Relaxed crystal structures

Ti2VO4 (Fdd2), relaxed in HSEsol:
{"group": "Fdd2", "cell": {"a": 9.743, "b": 9.754, "c": 5.974}, "sites": [["Ti", "16b", 0.0248, 0.2553, 0], ["V", "8a", 0, 0, 0.2338], ["O", "16b", 0.1025, 0.3323, 0.2674], ["O", "16b", 0.1235, 0.3302, 0.7273]]}
